Relaxed structures: Ag(111) on Sc2Si2O7(111) (thortveitite structure)

The metal film is strained to fit the substrate, and the learned potential PET-MAD placed it. DFT then relaxed the substrate's upper half and the film's two nearest planes, with the rest of the film rigid.

The interface (44 Ag, 42 O, 12 Sc and 12 Si atoms), relaxed in r2SCAN+rVV10:
110
Lattice="-0.7554 7.5202 0 -10.6838 0 0 0 0 28.7456" pbc="T T F"
O -9.61 7.024 5.5
O -4.269 7.024 5.5
O -10.452 3.63 5.749
O -5.11 3.63 5.749
Sc -9.013 4.913 6.073
Sc -3.671 4.913 6.073
O -6.438 1.321 6.229
O -1.097 1.321 6.229
Si -7.715 0.265 6.412
Si -2.373 0.265 6.412
O -7.659 3.629 6.473
O -2.317 3.629 6.473
Si -6.226 2.968 6.692
Si -0.884 2.968 6.692
O -7.567 6.455 6.745
O -2.225 6.455 6.745
Sc -11.091 7.149 7.118
Sc -5.749 7.149 7.118
O -8.723 0.955 7.489
O -3.381 0.955 7.489
O -9.992 5.547 7.778
O -4.65 5.547 7.778
O -5.74 2.961 8.274
O -0.398 2.961 8.274
O -5.489 0.275 9.023
O -0.147 0.275 9.023
Sc -9.435 1.953 9.075
Sc -4.093 1.953 9.075
O -8.478 3.898 9.331
O -3.136 3.898 9.331
Si -9.371 5.262 9.255
Si -4.029 5.262 9.255
O -8.425 6.495 9.672
O -3.083 6.495 9.672
Si -6.7 0.181 10.101
Si -1.358 0.181 10.104
O -7.589 1.539 10.066
O -2.248 1.539 10.071
Sc -6.673 3.424 10.138
Sc -1.335 3.428 10.138
O -10.654 5.114 10.263
O -5.309 5.114 10.264
O -10.356 2.426 10.991
O -5.009 2.424 11.004
O -6.849 7.37 11.576
O -1.512 7.372 11.586
O -7.36 4.394 11.784
O -2.03 4.394 11.792
Sc -11.111 5.745 12.178
Sc -5.761 5.753 12.171
O -9.261 6.41 12.531
Si -9.93 2.414 12.584
Si -4.593 2.402 12.601
O -3.914 6.407 12.566
O -8.548 1.684 12.852
O -3.205 1.681 12.885
Si -8.377 5.068 12.851
Si -3.035 5.058 12.881
O -9.674 4.045 13.035
O -4.339 4.035 13.055
Sc -7.184 0.453 13.329
Sc -1.828 0.46 13.343
O -5.767 1.829 13.537
O -0.422 1.868 13.534
O -7.219 5.785 13.785
O -1.871 5.761 13.82
Ag -10.766 2.401 16.028
Ag -5.754 1.096 16.112
Ag -2.91 1.732 16.135
Ag -8.594 0.36 16.154
Ag -7.92 3.091 16.155
Ag -5.04 3.827 16.16
Ag -2.213 4.464 16.153
Ag -10.039 5.149 16.182
Ag -7.2 5.858 16.167
Ag -4.346 6.566 16.156
Ag -1.512 7.204 16.207
Ag -0.621 4.002 18.447
Ag -4.181 0.616 18.476
Ag -1.317 1.288 18.472
Ag -9.189 1.975 18.459
Ag -6.313 2.659 18.469
Ag -3.464 3.336 18.464
Ag -8.443 4.702 18.478
Ag -5.619 5.399 18.47
Ag -2.773 6.062 18.498
Ag -10.607 6.75 18.493
Ag -7.757 7.45 18.473
Ag -2.582 0.151 20.796
Ag -10.421 0.835 20.796
Ag -7.575 1.518 20.796
Ag -4.73 2.202 20.796
Ag -1.885 2.885 20.796
Ag -9.724 3.569 20.796
Ag -6.879 4.253 20.796
Ag -4.034 4.936 20.796
Ag -1.189 5.62 20.796
Ag -9.027 6.304 20.796
Ag -6.182 6.987 20.796
Ag -8.756 0.379 23.149
Ag -5.911 1.062 23.149
Ag -3.066 1.746 23.149
Ag -10.905 2.43 23.149
Ag -8.059 3.113 23.149
Ag -5.214 3.797 23.149
Ag -2.369 4.481 23.149
Ag -10.208 5.164 23.149
Ag -7.363 5.848 23.149
Ag -4.518 6.532 23.149
Ag -1.673 7.215 23.149

The substrate's slab alone (42 O, 12 Sc and 12 Si atoms), relaxed in r2SCAN+rVV10:
66
Lattice="-0.7554 7.5202 0 -10.6838 0 0 0 0 28.7456" pbc="T T F"
O -9.61 7.024 5.5
O -4.269 7.024 5.5
O -10.452 3.63 5.749
O -5.11 3.63 5.749
Sc -9.013 4.913 6.073
Sc -3.671 4.913 6.073
O -6.438 1.321 6.229
O -1.097 1.321 6.229
Si -7.715 0.265 6.412
Si -2.373 0.265 6.412
O -7.659 3.629 6.473
O -2.317 3.629 6.473
Si -6.226 2.968 6.692
Si -0.884 2.968 6.692
O -7.567 6.455 6.745
O -2.225 6.455 6.745
Sc -11.091 7.149 7.118
Sc -5.749 7.149 7.118
O -8.723 0.955 7.489
O -3.381 0.955 7.489
O -9.992 5.547 7.778
O -4.65 5.547 7.778
O -5.74 2.961 8.274
O -0.398 2.961 8.274
O -5.489 0.275 9.023
O -0.147 0.275 9.023
Sc -9.435 1.953 9.075
Sc -4.093 1.953 9.075
O -8.478 3.898 9.331
O -3.136 3.898 9.331
Si -9.371 5.262 9.255
Si -4.029 5.262 9.255
O -8.425 6.495 9.672
O -3.083 6.495 9.672
Si -6.703 0.183 10.085
Si -1.361 0.183 10.085
O -7.589 1.541 10.067
O -2.248 1.541 10.067
Sc -6.67 3.432 10.147
Sc -1.328 3.432 10.147
O -10.658 5.114 10.261
O -5.316 5.114 10.261
O -10.342 2.437 11.008
O -5 2.437 11.008
O -6.836 7.367 11.55
O -1.495 7.367 11.55
O -7.365 4.391 11.81
O -2.023 4.391 11.81
Sc -11.116 5.73 12.193
Sc -5.774 5.73 12.193
O -9.28 6.417 12.511
O -3.938 6.417 12.511
Si -9.921 2.411 12.615
Si -4.579 2.411 12.614
O -8.535 1.682 12.892
O -3.193 1.682 12.892
Si -8.382 5.09 12.871
Si -3.04 5.09 12.871
O -9.668 4.05 13.07
O -4.326 4.05 13.07
Sc -7.122 0.452 13.236
Sc -1.78 0.452 13.236
O -5.751 1.812 13.53
O -0.409 1.812 13.53
O -7.259 5.862 13.799
O -1.917 5.862 13.799

The strained film alone (44 Ag atoms), relaxed in r2SCAN+rVV10:
44
Lattice="-0.7554 7.5202 0 -10.6838 0 0 0 0 28.7456" pbc="T T F"
Ag -8.613 0.425 16.199
Ag -5.768 1.109 16.199
Ag -2.923 1.792 16.199
Ag -10.762 2.476 16.199
Ag -7.917 3.16 16.199
Ag -5.072 3.843 16.199
Ag -2.227 4.527 16.199
Ag -10.065 5.211 16.199
Ag -7.22 5.894 16.199
Ag -4.375 6.578 16.199
Ag -1.53 7.262 16.199
Ag -4.175 0.652 18.528
Ag -1.33 1.335 18.528
Ag -9.169 2.019 18.528
Ag -6.324 2.703 18.528
Ag -3.478 3.386 18.528
Ag -0.633 4.07 18.528
Ag -8.472 4.753 18.528
Ag -5.627 5.437 18.528
Ag -2.782 6.121 18.528
Ag -10.621 6.804 18.528
Ag -7.776 7.488 18.528
Ag -2.594 0.203 20.844
Ag -10.432 0.887 20.844
Ag -7.587 1.57 20.844
Ag -4.742 2.254 20.844
Ag -1.897 2.937 20.844
Ag -9.736 3.621 20.844
Ag -6.891 4.305 20.844
Ag -4.046 4.989 20.844
Ag -1.201 5.672 20.844
Ag -9.039 6.356 20.844
Ag -6.194 7.039 20.844
Ag -8.768 0.431 23.197
Ag -5.923 1.114 23.197
Ag -3.078 1.798 23.197
Ag -10.916 2.482 23.197
Ag -8.071 3.165 23.197
Ag -5.226 3.849 23.197
Ag -2.381 4.533 23.197
Ag -10.22 5.216 23.197
Ag -7.375 5.9 23.197
Ag -4.53 6.584 23.197
Ag -1.685 7.267 23.197
